Relaxed structures from a DFT study of Mo(N(CH3)2) adsorbed on Mo(111)

They can include metastable forms and reference structures, such as a clean host or a free molecule. Learned potentials proposed many of the starting structures, and made any amorphous part.

A slab (C2H6Mo85N), relaxed in rev-vdW-DF2 with the first 42 atoms held:
94
Lattice="11.7814 0 0 -5.8907 10.203 0 0 0 27.5" pbc="T T F"
Mo 9.257 0.486 6
Mo 1.683 1.943 6
Mo 5.891 3.401 6
Mo -1.683 4.859 6
Mo 2.525 6.316 6
Mo 6.732 7.774 6
Mo -0.841 9.231 6
Mo 6.732 0.972 6.909
Mo -0.841 2.429 6.909
Mo 3.366 3.887 6.909
Mo 7.574 5.344 6.909
Mo 0 6.802 6.909
Mo 4.208 8.26 6.909
Mo -3.366 9.717 6.909
Mo 0 0 7.818
Mo 4.208 1.458 7.818
Mo 8.415 2.915 7.818
Mo 0.842 4.373 7.818
Mo 5.049 5.83 7.818
Mo -2.525 7.288 7.818
Mo 1.683 8.745 7.818
Mo 9.257 0.486 8.727
Mo 1.683 1.943 8.727
Mo 5.891 3.401 8.727
Mo -1.683 4.859 8.727
Mo 2.525 6.316 8.727
Mo 6.732 7.774 8.727
Mo -0.841 9.231 8.727
Mo 6.732 0.972 9.636
Mo -0.841 2.429 9.636
Mo 3.366 3.887 9.636
Mo 7.574 5.344 9.636
Mo 0 6.802 9.636
Mo 4.208 8.26 9.636
Mo -3.366 9.717 9.636
Mo 0 0 10.545
Mo 4.208 1.458 10.545
Mo 8.415 2.915 10.545
Mo 0.842 4.373 10.545
Mo 5.049 5.83 10.545
Mo -2.525 7.288 10.545
Mo 1.683 8.745 10.545
Mo -0.853 9.234 11.435
Mo 9.261 0.491 11.459
Mo 1.686 1.944 11.468
Mo 5.89 3.4 11.47
Mo -1.685 4.864 11.467
Mo 2.528 6.308 11.469
Mo 6.732 7.776 11.469
Mo 6.739 0.971 12.391
Mo -0.844 2.425 12.398
Mo 3.366 3.884 12.406
Mo 7.569 5.342 12.405
Mo 0.012 6.793 12.394
Mo 4.211 8.253 12.394
Mo -3.376 9.714 12.385
Mo 1.687 8.742 13.247
Mo 11.777 0.003 13.295
Mo 4.207 1.438 13.309
Mo 8.408 2.906 13.29
Mo 0.827 4.374 13.292
Mo 5.044 5.835 13.293
Mo -2.52 7.301 13.307
Mo -0.815 9.22 14.177
Mo 9.246 0.454 14.274
Mo 1.684 1.96 14.284
Mo 5.88 3.411 14.283
Mo -1.71 4.859 14.277
Mo 2.525 6.331 14.291
Mo 6.719 7.76 14.289
Mo 6.749 0.971 15.05
Mo -0.857 2.422 15.017
Mo 3.354 3.9 15.029
Mo 7.56 5.335 15.03
Mo 4.197 8.262 15.039
Mo 0.009 6.783 15.053
Mo -3.415 9.726 15.05
Mo 0.815 4.359 15.75
Mo 5.036 5.826 15.747
Mo 11.766 0.018 15.765
Mo 4.204 1.38 15.808
Mo 8.411 2.911 15.75
Mo -2.508 7.35 15.808
Mo 1.708 8.746 15.877
Mo -0.837 9.221 16.653
N 0.888 8.875 17.901
H 0.55 6.79 18.125
H 7.241 0.73 18.159
C 0.923 7.641 18.711
C 1.374 9.995 18.731
H 1.956 7.417 19.038
H 2.412 9.812 19.066
H 0.296 7.753 19.615
H 0.741 10.113 19.631

A slab (C2H6Mo85N), relaxed in rev-vdW-DF2 with the first 42 atoms held:
94
Lattice="11.7814 0 0 -5.8907 10.203 0 0 0 27.5" pbc="T T F"
Mo 9.257 0.486 6
Mo 1.683 1.943 6
Mo 5.891 3.401 6
Mo -1.683 4.859 6
Mo 2.525 6.316 6
Mo 6.732 7.774 6
Mo -0.841 9.231 6
Mo 6.732 0.972 6.909
Mo -0.841 2.429 6.909
Mo 3.366 3.887 6.909
Mo 7.574 5.344 6.909
Mo 0 6.802 6.909
Mo 4.208 8.26 6.909
Mo -3.366 9.717 6.909
Mo 0 0 7.818
Mo 4.208 1.458 7.818
Mo 8.415 2.915 7.818
Mo 0.842 4.373 7.818
Mo 5.049 5.83 7.818
Mo -2.525 7.288 7.818
Mo 1.683 8.745 7.818
Mo 9.257 0.486 8.727
Mo 1.683 1.943 8.727
Mo 5.891 3.401 8.727
Mo -1.683 4.859 8.727
Mo 2.525 6.316 8.727
Mo 6.732 7.774 8.727
Mo -0.841 9.231 8.727
Mo 6.732 0.972 9.636
Mo -0.841 2.429 9.636
Mo 3.366 3.887 9.636
Mo 7.574 5.344 9.636
Mo 0 6.802 9.636
Mo 4.208 8.26 9.636
Mo -3.366 9.717 9.636
Mo 0 0 10.545
Mo 4.208 1.458 10.545
Mo 8.415 2.915 10.545
Mo 0.842 4.373 10.545
Mo 5.049 5.83 10.545
Mo -2.525 7.288 10.545
Mo 1.683 8.745 10.545
Mo 9.256 0.484 11.451
Mo 1.683 1.943 11.466
Mo 5.893 3.404 11.467
Mo -1.682 4.859 11.469
Mo 2.523 6.318 11.466
Mo 6.732 7.774 11.471
Mo -0.844 9.233 11.471
Mo 6.714 0.97 12.384
Mo -0.831 2.438 12.386
Mo 3.365 3.884 12.399
Mo 7.574 5.341 12.409
Mo -0.004 6.8 12.405
Mo 4.216 8.243 12.39
Mo -3.365 9.714 12.406
Mo 11.772 0.003 13.298
Mo 4.208 1.464 13.295
Mo 8.416 2.905 13.301
Mo 0.837 4.367 13.291
Mo 5.037 5.831 13.291
Mo -2.529 7.288 13.291
Mo 1.681 8.749 13.295
Mo 9.249 0.49 14.122
Mo 1.693 1.937 14.287
Mo 5.894 3.418 14.289
Mo -1.69 4.875 14.294
Mo 2.502 6.315 14.287
Mo 6.739 7.764 14.293
Mo -0.869 9.227 14.298
Mo 6.718 0.976 15.047
Mo -0.837 2.436 15.048
Mo 3.357 3.888 15.024
Mo 7.565 5.351 15.035
Mo -0.009 6.795 15.033
Mo 4.203 8.251 15.045
Mo -3.366 9.717 15.036
Mo -2.533 7.287 15.747
Mo 11.746 0.02 15.797
Mo 4.203 1.477 15.76
Mo 8.436 2.845 15.807
Mo 0.842 4.37 15.76
Mo 5.031 5.825 15.754
Mo 1.685 8.777 15.794
Mo 9.264 0.464 16.718
H 4.353 8.119 18.481
N 3.593 10.068 18.577
H 8.723 1.802 18.965
C 4.056 8.863 19.233
C 9.07 0.905 19.513
H 3.259 8.429 19.868
H 4.925 9.077 19.884
H 8.234 0.559 20.15
H 9.909 1.215 20.163
